Relaxed crystal structures

HfNiSi (Pnma), no spin, relaxed in r2SCAN:
{"group": "Pnma", "cell": {"a": 6.393, "b": 3.771, "c": 7.179}, "sites": [["Hf", "4c", -0.0166, 0.25, 0.1856], ["Si", "4c", 0.2275, 0.25, 0.6141], ["Ni", "4c", 0.3601, 0.25, 0.9384]]}

HfAuSi (Pnma), relaxed in r2SCAN:
{"group": "Pnma", "cell": {"a": 6.641, "b": 4.005, "c": 7.66}, "sites": [["Hf", "4c", 0.0159, 0.25, 0.1814], ["Au", "4c", 0.1688, 0.25, 0.5776], ["Si", "4c", 0.2698, 0.25, 0.8894]]}

Hf4IrPt3Si4 (Pm), no spin, relaxed in r2SCAN:
{"group": "Pm", "cell": {"a": 6.55, "b": 3.88, "c": 7.512, "beta": 89.75}, "sites": [["Hf", "1a", 0.0237, 0, 0.1781], ["Hf", "1b", 0.4719, 0.5, 0.676], ["Hf", "1b", 0.9757, 0.5, 0.821], ["Hf", "1a", 0.5216, 0, 0.3254], ["Ir", "1a", 0.1422, 0, 0.5638], ["Pt", "1b", 0.348, 0.5, 0.0679], ["Pt", "1b", 0.8487, 0.5, 0.4327], ["Pt", "1a", 0.6451, 0, 0.935], ["Si", "1a", 0.2616, 0, 0.8733], ["Si", "1b", 0.2319, 0.5, 0.3848], ["Si", "1b", 0.7333, 0.5, 0.1215], ["Si", "1a", 0.7665, 0, 0.6225]]}
